Relaxed surfaces of Ba4GeAs4 (P-43n)

Miller indices refer to the conventional cell with roughly a = 13.4 Å. A slab's termination, or an adsorbate's site, needn't be the most stable one. Unless it was free, the lattice is the bulk crystal's, which may come from another functional.

A (100) slab with Ba2Ge2 beyond the crystal's formula (As64Ba66Ge18), relaxed in r2SCAN+rVV10:
148
Lattice="18.9471 0 0 0 18.9471 0 0 0 33.2997" pbc="T T F"
Ba 6.603 14.289 8.169
Ge 14.213 4.719 9.782
Ge 4.234 14.243 9.8
As 6.849 14.098 11.11
As 16.186 4.626 11.25
As 12.235 4.811 11.248
Ba 18.6 2.217 11.44
Ba 9.58 2.7 11.379
Ba 18.845 6.752 11.387
Ba 9.832 7.232 11.446
Ba 0.06 12.12 11.391
Ba 0.319 16.775 11.433
Ba 9.166 11.611 11.511
As 2.564 14.302 11.492
Ba 9.475 16.263 11.485
Ba 5.099 2.457 11.591
Ba 4.375 6.998 11.589
Ba 14.591 11.923 11.594
Ba 13.865 16.477 11.589
As 7.468 0.043 11.827
As 2.303 4.358 11.814
As 7.181 5.098 11.806
As 2.011 9.376 11.835
As 11.793 13.806 11.813
As 16.637 14.591 11.811
As 2.434 0.344 11.901
As 7.042 9.122 11.904
As 16.902 9.476 11.873
As 11.936 9.779 11.928
Ba 4.598 11.634 11.876
Ba 4.823 16.781 11.896
As 16.495 18.625 11.93
As 11.523 18.914 11.868
Ba 14.112 2.105 12.127
Ba 14.319 7.343 12.112
Ge 9.482 0.018 13.276
Ge 2.338 2.381 13.313
Ge 7.141 7.076 13.308
Ge 18.943 9.438 13.276
Ge 11.843 11.828 13.33
Ge 16.603 16.569 13.325
Ba 7.35 14.305 14.543
Ba 2.09 14.093 14.629
As 9.517 2.024 14.694
As 0.312 2.495 14.744
Ba 11.612 4.618 14.657
Ba 16.815 4.829 14.657
As 9.172 6.958 14.741
As 18.905 7.425 14.705
As 0.028 11.47 14.69
As 9.799 11.958 14.742
As 18.624 16.452 14.745
As 9.448 16.926 14.702
As 4.318 2.327 14.826
As 5.166 7.125 14.824
As 13.805 11.789 14.84
As 14.624 16.61 14.832
Ba 7.021 4.274 15.065
Ba 2.455 5.187 15.067
Ba 16.5 13.748 15.061
Ba 11.942 14.646 15.072
Ba 2.733 9.464 15.169
Ba 16.245 9.469 15.225
Ba 7.295 9.776 15.226
As 4.832 12.124 15.225
As 4.675 16.28 15.236
Ba 2.179 18.611 15.205
Ba 6.742 18.941 15.173
Ba 12.193 18.924 15.223
Ba 16.794 0.314 15.254
As 14.129 6.796 15.33
Ba 11.633 9.138 15.259
As 14.288 2.626 15.366
Ge 4.751 14.199 16.586
Ge 14.213 4.717 16.715
As 6.844 14.278 17.934
Ba 0.331 11.617 18.046
As 2.673 14.119 17.971
Ba 9.154 16.778 18.043
Ba 9.796 2.172 18.076
Ba 0.013 2.725 18.125
As 12.139 4.635 18.077
As 16.296 4.792 18.063
Ba 9.482 6.734 18.134
Ba 18.631 7.287 18.094
Ba 9.49 12.172 18.075
Ba -0.002 16.223 18.078
Ba 4.289 2.446 18.234
Ba 5.203 7.012 18.236
Ba 13.771 11.915 18.246
Ba 14.67 16.473 18.223
As 7.144 4.302 18.474
As 2.346 5.149 18.478
As 16.63 13.79 18.465
As 11.81 14.609 18.464
As 16.947 0.02 18.6
As 6.979 0.296 18.56
As 2.516 9.156 18.556
As 11.491 9.439 18.608
As 7.447 9.507 18.602
As 16.471 9.789 18.562
Ba 4.854 11.597 18.644
Ba 4.643 16.799 18.644
As 11.977 18.614 18.552
As 2.046 18.896 18.601
Ba 14.113 7.376 18.673
Ba 14.326 2.116 18.756
Ge 7.095 2.327 19.991
Ge 2.4 7.13 19.99
Ge 9.461 9.472 20.027
Ge 16.591 11.813 19.978
Ge 11.85 16.573 19.969
Ge 0.042 18.932 20.023
Ba 7.367 14.096 21.174
Ba 2.129 14.303 21.187
As 9.143 2.428 21.394
Ba 16.803 4.645 21.402
Ba 11.657 4.869 21.426
As 0.366 7.036 21.402
As 9.501 11.513 21.429
As 18.647 11.922 21.372
As 9.801 16.481 21.372
As 18.938 16.892 21.431
As 0.068 1.999 21.473
As 5.119 2.287 21.493
As 4.38 7.166 21.488
As 9.402 7.457 21.468
As 14.613 11.782 21.493
As 13.828 16.626 21.484
Ba 2.478 4.369 21.711
Ba 7.019 5.094 21.71
Ba 11.945 13.827 21.71
Ba 16.499 14.553 21.709
Ba 11.633 0.303 21.787
As 14.325 6.904 21.81
Ba 16.286 18.94 21.814
Ba 16.798 9.15 21.871
Ba 12.144 9.408 21.91
Ba 6.776 9.569 21.919
Ba 2.24 9.817 21.859
Ba 7.256 18.585 21.856
Ba 2.725 18.834 21.917
As 4.659 12.228 22.052
As 4.844 16.179 22.052
As 14.121 2.618 22.189
Ge 14.267 5.233 23.5
Ge 4.752 14.201 23.518
Ba 14.328 2.862 25.129

A (100) slab with As4Ba4 beyond the crystal's formula (As48Ba48Ge11, net moment 2.1 μB), relaxed in r2SCAN+rVV10:
107
Lattice="13.3976 0 0 0 13.3976 0 0 0 33.1987" pbc="T T F"
As 8.171 1.631 8.022
Ba 11.43 1.869 7.993
Ba 8.039 4.908 8.037
Ba 5.359 8.49 8.037
Ba 1.967 11.528 7.993
As 5.227 11.767 8.022
Ba 1.371 4.804 8.192
Ba 12.026 8.594 8.192
As 11.428 5.286 8.417
As 1.97 8.112 8.417
As 1.418 1.451 8.456
Ba 4.934 1.613 8.49
As 4.713 5.172 8.527
As 8.685 8.225 8.527
Ba 8.464 11.784 8.49
As 11.98 11.947 8.456
Ge 0 0 9.878
Ge 3.354 6.706 9.931
Ge 10.043 6.692 9.931
Ba 8.645 1.792 11.224
Ba 4.753 11.606 11.224
As 11.972 1.422 11.312
As 8.695 5.178 11.345
As 4.703 8.219 11.345
As 1.425 11.976 11.312
As 1.986 5.286 11.444
As 11.412 8.112 11.444
Ba 12.104 4.765 11.671
Ba 1.293 8.633 11.671
Ba 1.948 1.917 11.779
Ba 5.4 4.911 11.816
Ba 7.997 8.486 11.816
Ba 11.449 11.48 11.779
As 5.281 1.531 11.878
As 8.116 11.867 11.878
Ge 6.699 0 13.222
As 8.22 1.404 14.61
As 5.178 11.993 14.61
Ba 11.637 1.297 14.666
Ba 8.619 4.774 14.683
Ba 4.778 8.624 14.683
Ba 1.761 12.101 14.666
Ba 1.924 5.396 14.833
Ba 11.473 8.002 14.833
As 11.983 4.697 15.074
As 1.414 8.7 15.074
As 1.531 1.999 15.182
As 5.272 5.273 15.174
As 8.126 8.125 15.174
As 11.867 11.399 15.182
Ba 4.937 1.918 15.289
Ba 8.46 11.48 15.289
Ge 0 3.345 16.599
Ge 6.699 6.699 16.599
Ge 0 10.053 16.599
Ba 8.46 1.918 17.91
Ba 4.937 11.48 17.91
As 11.867 1.999 18.017
As 8.126 5.273 18.025
As 5.272 8.125 18.025
As 1.531 11.399 18.017
As 1.414 4.697 18.125
As 11.983 8.7 18.125
Ba 11.473 5.396 18.366
Ba 1.924 8.002 18.366
Ba 1.761 1.297 18.533
Ba 4.778 4.774 18.516
Ba 8.619 8.624 18.516
Ba 11.637 12.101 18.533
As 5.178 1.404 18.589
As 8.22 11.993 18.589
Ge 6.699 0 19.977
As 8.116 1.531 21.321
As 5.281 11.867 21.321
Ba 11.449 1.917 21.419
Ba 7.997 4.911 21.383
Ba 5.4 8.486 21.383
Ba 1.948 11.48 21.419
Ba 1.293 4.765 21.527
Ba 12.104 8.633 21.527
As 11.412 5.286 21.755
As 1.986 8.112 21.755
As 1.425 1.422 21.887
As 4.703 5.178 21.854
As 8.695 8.219 21.854
As 11.972 11.976 21.887
Ba 4.753 1.792 21.975
Ba 8.645 11.606 21.975
Ge 0 0 23.321
Ge 3.354 6.692 23.268
Ge 10.043 6.706 23.268
As 11.98 1.451 24.743
Ba 8.464 1.613 24.709
As 8.685 5.172 24.672
As 4.713 8.225 24.672
Ba 4.934 11.784 24.709
As 1.418 11.947 24.743
As 1.97 5.286 24.782
As 11.428 8.112 24.782
Ba 12.026 4.804 25.006
Ba 1.371 8.594 25.006
As 5.227 1.631 25.177
Ba 1.967 1.869 25.205
Ba 5.359 4.908 25.161
Ba 8.039 8.49 25.161
Ba 11.43 11.528 25.205
As 8.171 11.767 25.177

A (100) slab with As6Ba8 beyond the crystal's formula (As94Ba96Ge22, net moment 1.4 μB), relaxed in r2SCAN+rVV10:
212
Lattice="13.3976 0 0 0 26.7952 0 0 0 33.1987" pbc="T T F"
Ba 1.328 1.797 8.028
Ba 4.711 4.817 7.994
As 1.48 5.035 8.022
As 11.887 8.328 8.015
Ba 8.661 8.54 7.978
Ba 11.992 11.521 8.034
As 12.008 21.596 8.037
Ba 8.726 22.01 7.99
Ba 12.027 24.987 8.028
Ba 1.259 14.856 8.068
Ba 5.023 18.164 8.078
Ba 8.069 1.898 8.186
Ba 5.326 11.476 8.195
Ba 8.067 15.224 8.184
Ba 5.355 24.925 8.204
As 4.734 1.393 8.418
As 8.649 11.998 8.422
As 4.655 14.883 8.388
As 8.661 25.354 8.421
As 11.409 1.512 8.515
Ba 11.648 5.097 8.458
As 8.104 5.243 8.454
Ba 1.715 8.248 8.458
As 5.259 8.159 8.454
As 11.416 14.963 8.502
As 8.116 18.641 8.49
As 5.173 21.467 8.454
As 1.961 25.287 8.532
As 1.978 11.844 8.551
Ba 11.351 18.5 8.563
Ba 1.757 22.063 8.611
Ge 3.344 0.016 9.932
Ge 6.684 6.699 9.867
Ge 3.362 13.406 9.945
Ge 10.056 13.396 9.926
Ge 6.695 20.151 9.906
Ge 10.054 26.79 9.918
Ba 1.936 4.901 11.212
Ba 11.434 8.475 11.206
Ba 11.462 21.927 11.195
As 5.263 5.283 11.315
As 8.104 8.123 11.311
As 11.399 11.896 11.346
As 1.966 14.97 11.28
As 5.274 18.664 11.311
As 8.125 21.532 11.304
As 11.398 25.275 11.346
As 8.681 1.407 11.439
As 1.997 1.516 11.359
As 4.712 12.018 11.449
As 8.683 14.831 11.432
Ba 1.993 18.326 11.408
As 4.699 25.362 11.443
Ba 5.405 1.949 11.664
Ba 7.999 11.441 11.666
Ba 5.421 15.32 11.686
Ba 7.989 24.903 11.673
Ba 12.09 1.808 11.796
Ba 8.64 4.786 11.763
Ba 4.733 8.596 11.766
Ba 1.282 11.582 11.819
Ba 12.081 15.173 11.826
Ba 8.623 18.174 11.831
As 12.037 18.553 11.814
Ba 4.752 22.05 11.819
As 11.97 5.174 11.878
As 1.406 8.235 11.869
As 1.439 21.613 11.876
Ba 1.285 25.074 11.852
Ge 13.39 6.704 13.217
Ge 13.371 20.12 13.223
As 1.518 5.3 14.609
As 11.874 8.114 14.611
As 1.524 18.687 14.593
As 11.863 21.483 14.608
Ba 1.917 1.943 14.687
Ba 4.937 5.399 14.663
Ba 8.457 7.987 14.657
Ba 11.472 11.454 14.685
Ba 1.925 15.288 14.688
Ba 4.956 18.812 14.703
Ba 8.454 21.418 14.67
Ba 11.47 24.895 14.672
Ba 8.622 1.324 14.829
Ba 4.78 12.072 14.846
Ba 8.625 14.677 14.831
Ba 4.773 25.518 14.836
As 5.283 2.002 15.075
As 8.11 11.402 15.072
As 5.281 15.4 15.073
As 8.111 24.792 15.07
As 11.973 1.421 15.168
As 8.23 4.701 15.18
As 5.163 8.703 15.18
As 1.427 11.977 15.167
As 11.972 14.833 15.18
As 8.231 18.101 15.183
As 5.166 22.089 15.191
As 1.429 25.356 15.187
Ba 11.636 4.788 15.286
Ba 1.758 8.6 15.291
Ba 11.637 18.159 15.284
Ba 1.765 22.033 15.295
Ge 0 0.001 16.599
Ge 6.699 3.36 16.599
Ge 6.699 10.032 16.599
Ge 0 13.392 16.599
Ge 6.699 16.736 16.599
Ge 6.699 23.456 16.599
Ba 1.762 4.788 17.913
Ba 11.64 8.6 17.908
Ba 1.76 18.159 17.915
Ba 11.632 22.033 17.904
As 1.425 1.421 18.03
As 5.168 4.701 18.019
As 8.234 8.703 18.019
As 11.971 11.977 18.031
As 1.426 14.833 18.019
As 5.167 18.101 18.016
As 8.232 22.089 18.007
As 11.968 25.356 18.012
As 8.115 2.002 18.124
As 5.288 11.402 18.126
As 8.116 15.4 18.126
As 5.286 24.792 18.129
Ba 4.776 1.324 18.37
Ba 8.618 12.072 18.353
Ba 4.773 14.677 18.368
Ba 8.625 25.518 18.363
Ba 11.481 1.943 18.511
Ba 8.461 5.399 18.536
Ba 4.94 7.987 18.542
Ba 1.926 11.454 18.513
Ba 11.473 15.288 18.511
Ba 8.442 18.812 18.495
Ba 4.943 21.418 18.529
Ba 1.928 24.895 18.526
As 11.88 5.3 18.59
As 1.524 8.114 18.588
As 11.873 18.687 18.605
As 1.535 21.483 18.591
Ge 0.007 6.704 19.982
Ge 0.027 20.12 19.976
As 1.427 5.174 21.321
As 11.991 8.235 21.33
As 11.959 21.613 21.322
Ba 12.113 25.074 21.347
Ba 1.308 1.808 21.403
Ba 4.757 4.786 21.436
Ba 8.665 8.596 21.433
Ba 12.116 11.582 21.38
Ba 1.317 15.173 21.373
Ba 4.774 18.174 21.367
As 1.361 18.553 21.385
Ba 8.646 22.05 21.38
Ba 7.993 1.949 21.535
Ba 5.399 11.441 21.533
Ba 7.977 15.32 21.513
Ba 5.409 24.903 21.526
As 4.717 1.407 21.759
As 11.401 1.516 21.84
As 8.686 12.018 21.75
As 4.714 14.831 21.767
Ba 11.404 18.326 21.791
As 8.698 25.362 21.755
As 8.135 5.283 21.884
As 5.293 8.123 21.887
As 1.999 11.896 21.853
As 11.431 14.97 21.919
As 8.124 18.664 21.888
As 5.272 21.532 21.895
As 2 25.275 21.853
Ba 11.462 4.901 21.986
Ba 1.963 8.475 21.993
Ba 1.935 21.927 22.004
Ge 10.053 0.016 23.267
Ge 6.714 6.699 23.332
Ge 3.341 13.396 23.273
Ge 10.035 13.406 23.254
Ge 6.703 20.151 23.293
Ge 3.343 26.79 23.281
As 11.42 11.844 24.648
Ba 2.046 18.5 24.636
Ba 11.641 22.063 24.588
As 1.989 1.512 24.684
Ba 1.749 5.097 24.741
As 5.294 5.243 24.745
As 8.139 8.159 24.745
Ba 11.682 8.248 24.741
As 1.982 14.963 24.697
As 5.281 18.641 24.709
As 8.224 21.467 24.745
As 11.437 25.287 24.667
As 8.664 1.393 24.78
As 4.748 11.998 24.776
As 8.742 14.883 24.811
As 4.737 25.354 24.778
Ba 5.328 1.898 25.013
Ba 8.072 11.476 25.004
Ba 5.331 15.224 25.014
Ba 8.043 24.925 24.995
Ba 12.138 14.856 25.13
Ba 8.375 18.164 25.121
Ba 12.07 1.797 25.171
Ba 8.687 4.817 25.205
As 11.917 5.035 25.177
As 1.51 8.328 25.184
Ba 4.736 8.54 25.22
Ba 1.406 11.521 25.165
As 1.39 21.596 25.162
Ba 4.672 22.01 25.209
Ba 1.37 24.987 25.17

A (100) slab with As2Ge2 beyond the crystal's formula (As98Ba96Ge26), relaxed in r2SCAN+rVV10:
220
Lattice="13.3976 0 0 0 26.7952 0 0 0 38.5941" pbc="T T F"
As 11.237 19.305 8.396
Ge -0.001 6.694 9.054
Ge 13.109 19.948 9.524
As 1.465 5.372 10.527
As 11.931 8.019 10.528
As 1.52 18.781 10.491
Ba 1.753 15.3 10.647
Ba 8.603 21.342 10.595
Ba 1.853 1.992 10.669
Ba 4.892 5.369 10.698
Ba 8.5 8.014 10.697
Ba 11.545 11.389 10.668
Ba 4.909 18.784 10.683
Ba 11.597 24.945 10.685
Ba 8.472 14.719 10.835
As 12.031 21.69 10.764
Ba 8.568 1.361 10.875
Ba 4.811 12.024 10.876
Ba 4.888 25.438 10.868
As 5.261 1.984 11.094
As 8.128 11.398 11.092
As 5.164 15.373 11.106
As 8.21 24.788 11.075
As 11.962 1.446 11.191
As 8.182 4.744 11.201
As 5.208 8.639 11.2
As 1.442 11.973 11.176
As 11.864 14.701 11.167
As 8.091 18.099 11.185
As 5.269 22.046 11.158
As 1.526 25.455 11.17
Ba 1.841 22.061 11.341
Ba 11.601 4.774 11.392
Ba 1.79 8.621 11.39
Ba 11.369 17.948 11.438
Ge 0.043 0.034 12.602
Ge 6.669 3.364 12.602
Ge 6.719 10.018 12.6
Ge 13.357 13.357 12.599
Ge 6.602 16.747 12.608
Ge 6.794 23.394 12.557
Ba 1.761 4.785 13.909
Ba 11.63 8.601 13.911
Ba 1.717 18.19 13.874
As 1.426 1.487 14.018
As 5.131 4.706 14.009
As 8.26 8.676 14.006
As 11.98 11.898 14.024
As 1.358 14.867 13.977
As 5.08 18.107 14.011
As 8.293 22.048 13.98
Ba 11.635 22.042 13.976
As 12.022 25.357 14.007
As 8.109 1.998 14.121
As 5.282 11.383 14.124
As 8.077 15.394 14.106
As 5.333 24.77 14.1
Ba 4.774 1.281 14.341
Ba 8.62 12.094 14.339
Ba 8.644 25.487 14.338
Ba 4.722 14.683 14.351
Ba 11.471 1.905 14.532
Ba 8.438 5.386 14.528
Ba 4.954 7.996 14.529
Ba 1.921 11.485 14.526
Ba 11.442 15.27 14.541
Ba 8.402 18.781 14.52
Ba 4.968 21.41 14.499
Ba 1.955 24.893 14.514
As 11.85 5.273 14.62
As 1.545 8.121 14.617
As 11.837 18.675 14.621
As 1.554 21.513 14.598
Ge 0 6.696 15.957
Ge -0.001 20.092 15.953
As 1.409 5.169 17.3
As 11.989 8.223 17.303
As 1.408 18.558 17.283
As 12.005 21.626 17.323
Ba 1.304 1.764 17.37
Ba 4.775 4.768 17.37
Ba 8.622 8.616 17.369
Ba 12.093 11.623 17.378
Ba 1.297 15.161 17.361
Ba 4.765 18.176 17.364
Ba 8.621 22.011 17.366
Ba 12.103 25.036 17.375
Ba 7.998 1.912 17.529
Ba 5.401 11.474 17.531
Ba 7.989 15.312 17.528
Ba 5.406 24.872 17.524
As 4.701 1.407 17.765
As 8.703 11.981 17.766
As 4.694 14.811 17.768
As 8.705 25.373 17.765
As 11.4 1.527 17.89
As 8.123 5.266 17.872
As 5.274 8.122 17.874
As 1.998 11.87 17.876
As 11.402 14.924 17.887
As 8.122 18.663 17.87
As 5.278 21.519 17.867
As 2.001 25.264 17.876
Ba 11.467 4.928 18.005
Ba 1.932 8.462 18.002
Ba 11.464 18.327 18.004
Ba 1.938 21.864 17.989
Ge 6.699 6.693 19.297
Ge 3.348 13.397 19.296
Ge 10.049 13.397 19.299
Ge 6.699 20.09 19.297
Ge 3.351 26.789 19.293
Ge 10.047 26.789 19.301
Ba 1.931 4.928 20.589
Ba 11.466 8.462 20.592
Ba 1.933 18.327 20.59
Ba 11.459 21.864 20.605
As 1.998 1.527 20.704
As 5.275 5.266 20.722
As 8.123 8.122 20.72
As 11.399 11.87 20.718
As 1.996 14.924 20.707
As 5.276 18.663 20.725
As 8.12 21.519 20.727
As 11.396 25.264 20.719
As 8.696 1.407 20.829
As 4.695 11.981 20.828
As 8.704 14.811 20.826
As 4.693 25.373 20.829
Ba 5.4 1.912 21.065
Ba 7.997 11.474 21.063
Ba 5.409 15.312 21.066
Ba 7.991 24.872 21.071
Ba 12.094 1.764 21.225
Ba 8.623 4.768 21.224
Ba 4.776 8.616 21.225
Ba 1.304 11.623 21.216
Ba 12.101 15.161 21.233
Ba 8.633 18.176 21.23
Ba 4.776 22.011 21.228
Ba 1.295 25.036 21.219
As 11.988 5.169 21.294
As 1.409 8.223 21.291
As 11.99 18.558 21.311
As 1.393 21.626 21.272
Ge 0 6.696 22.637
Ge 0.001 20.092 22.641
As 1.548 5.273 23.974
As 11.853 8.121 23.978
As 1.56 18.675 23.973
As 11.844 21.513 23.996
Ba 1.927 1.905 24.062
Ba 4.959 5.386 24.066
Ba 8.444 7.996 24.065
Ba 11.477 11.485 24.068
Ba 1.955 15.27 24.053
Ba 4.996 18.781 24.074
Ba 8.43 21.41 24.095
Ba 11.443 24.893 24.08
Ba 8.675 14.683 24.243
Ba 8.624 1.281 24.253
Ba 4.778 12.094 24.256
Ba 4.753 25.487 24.256
As 5.288 1.998 24.473
As 8.116 11.383 24.47
As 5.321 15.394 24.488
As 8.065 24.77 24.494
As 11.972 1.487 24.576
As 8.266 4.706 24.585
As 5.137 8.676 24.588
As 1.418 11.898 24.57
As 12.04 14.867 24.617
As 8.318 18.107 24.583
Ba 1.763 22.042 24.618
As 5.105 22.048 24.614
As 1.375 25.357 24.587
Ba 11.637 4.785 24.685
Ba 1.767 8.601 24.683
Ba 11.681 18.19 24.72
Ge 13.355 0.034 25.992
Ge 6.729 3.364 25.992
Ge 6.678 10.018 25.995
Ge 0.04 13.357 25.995
Ge 6.795 16.747 25.986
Ge 6.604 23.394 26.037
Ba 1.797 4.774 27.202
Ba 11.607 8.621 27.204
Ba 2.028 17.948 27.156
Ba 11.557 22.061 27.253
As 1.436 1.446 27.403
As 5.216 4.744 27.394
As 8.19 8.639 27.394
As 11.955 11.973 27.418
As 1.533 14.701 27.428
As 5.306 18.099 27.409
As 8.129 22.046 27.436
As 11.872 25.455 27.424
As 8.136 1.984 27.5
As 5.27 11.398 27.502
As 8.234 15.373 27.488
As 5.187 24.788 27.519
Ba 4.83 1.361 27.719
Ba 8.586 12.024 27.718
Ba 8.51 25.438 27.726
Ba 4.925 14.719 27.759
As 1.366 21.69 27.83
Ba 11.545 1.992 27.925
Ba 8.506 5.369 27.897
Ba 4.898 8.014 27.898
Ba 1.853 11.389 27.926
Ba 11.644 15.3 27.947
Ba 8.488 18.784 27.911
Ba 1.801 24.945 27.909
Ba 4.795 21.342 27.999
As 11.933 5.372 28.067
As 1.466 8.019 28.066
As 11.877 18.781 28.103
Ge 0.288 19.948 29.07
Ge 0.001 6.694 29.54
As 2.16 19.305 30.198

A (100) slab with As2Ge2 beyond the crystal's formula (As98Ba96Ge26, net moment 2 μB), relaxed in r2SCAN+rVV10:
220
Lattice="13.3976 0 0 0 26.7952 0 0 0 38.5941" pbc="T T F"
As 11.908 18.724 8.031
Ge 0 6.697 9.057
Ge 13.205 19.914 9.482
As 1.465 5.375 10.528
As 11.934 8.024 10.529
Ba 1.763 15.33 10.647
As 1.587 18.8 10.597
As 11.973 21.586 10.648
Ba 1.846 1.991 10.667
Ba 4.892 5.376 10.697
Ba 8.504 8.02 10.696
Ba 11.555 11.4 10.667
Ba 4.92 18.792 10.697
Ba 8.514 21.396 10.667
Ba 11.603 24.905 10.68
Ba 8.491 14.725 10.843
Ba 8.566 1.363 10.875
Ba 4.819 12.035 10.875
Ba 4.875 25.451 10.87
As 5.257 1.992 11.095
As 8.136 11.405 11.092
As 5.188 15.382 11.105
As 8.199 24.803 11.093
As 11.951 1.429 11.18
As 8.183 4.749 11.198
As 5.212 8.649 11.199
As 1.453 11.984 11.173
As 11.878 14.72 11.168
As 8.117 18.122 11.202
As 5.244 22.068 11.191
As 1.519 25.45 11.166
Ba 11.602 4.771 11.391
Ba 1.793 8.628 11.39
Ba 11.408 17.979 11.376
Ba 1.814 22.061 11.35
Ge 0.035 0.029 12.594
Ge 6.67 3.372 12.6
Ge 6.725 10.026 12.599
Ge 13.371 13.368 12.596
Ge 6.622 16.752 12.611
Ge 6.767 23.429 12.591
Ba 1.763 4.79 13.908
Ba 11.634 8.607 13.91
Ba 1.737 18.187 13.901
Ba 11.644 22.025 13.925
As 1.418 1.488 14.012
As 5.134 4.716 14.008
As 8.264 8.682 14.006
As 11.987 11.907 14.017
As 1.371 14.867 13.983
As 5.104 18.111 14.018
As 8.284 22.068 13.994
As 12.023 25.344 13.998
As 8.109 2.006 14.121
As 5.288 11.391 14.123
As 8.087 15.397 14.109
As 5.326 24.794 14.119
Ba 4.771 1.298 14.344
Ba 8.627 12.097 14.34
Ba 8.654 25.501 14.346
Ba 4.733 14.688 14.35
Ba 11.473 1.906 14.526
Ba 8.441 5.393 14.527
Ba 4.957 8.004 14.528
Ba 1.926 11.49 14.525
Ba 11.452 15.281 14.533
Ba 8.419 18.787 14.527
Ba 4.96 21.411 14.511
Ba 1.952 24.901 14.516
As 11.852 5.276 14.617
As 1.547 8.124 14.616
As 11.845 18.683 14.595
As 1.553 21.525 14.606
Ge 13.394 20.101 15.946
Ge 0.001 6.7 15.955
As 1.41 5.173 17.301
As 11.989 8.227 17.302
As 1.402 18.568 17.292
As 11.995 21.631 17.303
Ba 1.303 1.768 17.369
Ba 4.775 4.776 17.37
Ba 8.623 8.622 17.369
Ba 12.095 11.628 17.374
Ba 1.298 15.164 17.364
Ba 4.767 18.179 17.37
Ba 8.623 22.019 17.367
Ba 12.102 25.035 17.368
Ba 7.998 1.919 17.53
Ba 5.401 11.479 17.531
Ba 7.99 15.317 17.527
Ba 5.405 24.879 17.529
As 4.698 1.414 17.768
As 8.702 11.986 17.766
As 4.694 14.815 17.769
As 8.704 25.38 17.766
As 11.401 1.529 17.884
As 8.123 5.272 17.873
As 5.275 8.128 17.873
As 1.998 11.874 17.88
As 11.402 14.929 17.884
As 8.123 18.669 17.872
As 5.276 21.525 17.87
As 1.999 25.269 17.879
Ba 11.467 4.932 18.003
Ba 1.932 8.466 18.003
Ba 11.466 18.333 17.997
Ba 1.933 21.868 17.995
Ge 3.348 0 19.296
Ge 10.05 0 19.298
Ge 6.699 6.7 19.297
Ge 3.348 13.401 19.297
Ge 10.049 13.401 19.297
Ge 6.699 20.098 19.297
Ba 1.931 4.932 20.591
Ba 11.466 8.466 20.591
Ba 1.931 18.333 20.597
Ba 11.465 21.868 20.599
As 1.997 1.529 20.71
As 5.274 5.272 20.721
As 8.123 8.128 20.721
As 11.4 11.874 20.715
As 1.996 14.929 20.71
As 5.275 18.669 20.722
As 8.122 21.525 20.725
As 11.399 25.269 20.715
As 8.699 1.414 20.826
As 4.696 11.986 20.828
As 8.703 14.815 20.825
As 4.693 25.38 20.828
Ba 5.4 1.919 21.064
Ba 7.996 11.479 21.063
Ba 5.407 15.317 21.067
Ba 7.992 24.879 21.065
Ba 12.094 1.768 21.225
Ba 8.622 4.776 21.224
Ba 4.775 8.622 21.225
Ba 1.303 11.628 21.22
Ba 12.099 15.164 21.23
Ba 8.63 18.179 21.224
Ba 4.775 22.019 21.227
Ba 1.295 25.035 21.226
As 11.988 5.173 21.294
As 1.408 8.227 21.292
As 11.995 18.568 21.302
As 1.403 21.631 21.291
Ge -0.001 6.7 22.639
Ge 0.003 20.101 22.648
As 1.546 5.276 23.977
As 11.851 8.124 23.978
As 1.553 18.683 23.999
As 11.845 21.525 23.989
Ba 1.925 1.906 24.068
Ba 4.957 5.393 24.067
Ba 8.441 8.004 24.066
Ba 11.472 11.49 24.069
Ba 1.945 15.281 24.061
Ba 4.979 18.787 24.067
Ba 8.438 21.411 24.083
Ba 11.446 24.901 24.078
Ba 8.626 1.298 24.25
Ba 8.665 14.688 24.244
Ba 4.743 25.501 24.248
Ba 4.77 12.097 24.254
As 5.288 2.006 24.473
As 8.109 11.391 24.471
As 5.311 15.397 24.485
As 8.071 24.794 24.475
As 11.98 1.488 24.582
As 8.264 4.716 24.586
As 5.134 8.682 24.588
As 1.411 11.907 24.577
As 12.027 14.867 24.611
As 8.294 18.111 24.576
As 5.114 22.068 24.6
As 1.375 25.344 24.597
Ba 11.635 4.79 24.686
Ba 1.764 8.607 24.684
Ba 11.661 18.187 24.693
Ba 1.754 22.025 24.669
Ge 13.363 0.029 26
Ge 6.728 3.372 25.994
Ge 6.673 10.026 25.995
Ge 0.027 13.368 25.998
Ge 6.776 16.752 25.983
Ge 6.63 23.429 26.003
Ba 1.796 4.771 27.203
Ba 11.604 8.628 27.204
Ba 1.99 17.979 27.218
Ba 11.584 22.061 27.244
As 1.447 1.429 27.414
As 5.215 4.749 27.396
As 8.186 8.649 27.395
As 11.945 11.984 27.421
As 1.519 14.72 27.426
As 5.281 18.122 27.393
As 8.154 22.068 27.403
As 11.879 25.45 27.428
As 8.14 1.992 27.499
As 5.261 11.405 27.502
As 8.209 15.382 27.489
As 5.199 24.803 27.501
Ba 4.831 1.363 27.719
Ba 8.578 12.035 27.719
Ba 8.523 25.451 27.724
Ba 4.907 14.725 27.751
Ba 11.551 1.991 27.927
Ba 8.506 5.376 27.898
Ba 4.894 8.02 27.898
Ba 1.843 11.4 27.927
Ba 11.634 15.33 27.947
Ba 8.478 18.792 27.897
Ba 4.884 21.396 27.927
As 1.425 21.586 27.946
Ba 1.794 24.905 27.914
As 11.811 18.8 27.998
As 11.933 5.375 28.066
As 1.463 8.024 28.065
Ge 0.192 19.914 29.112
Ge 0 6.697 29.538
As 1.49 18.724 30.563
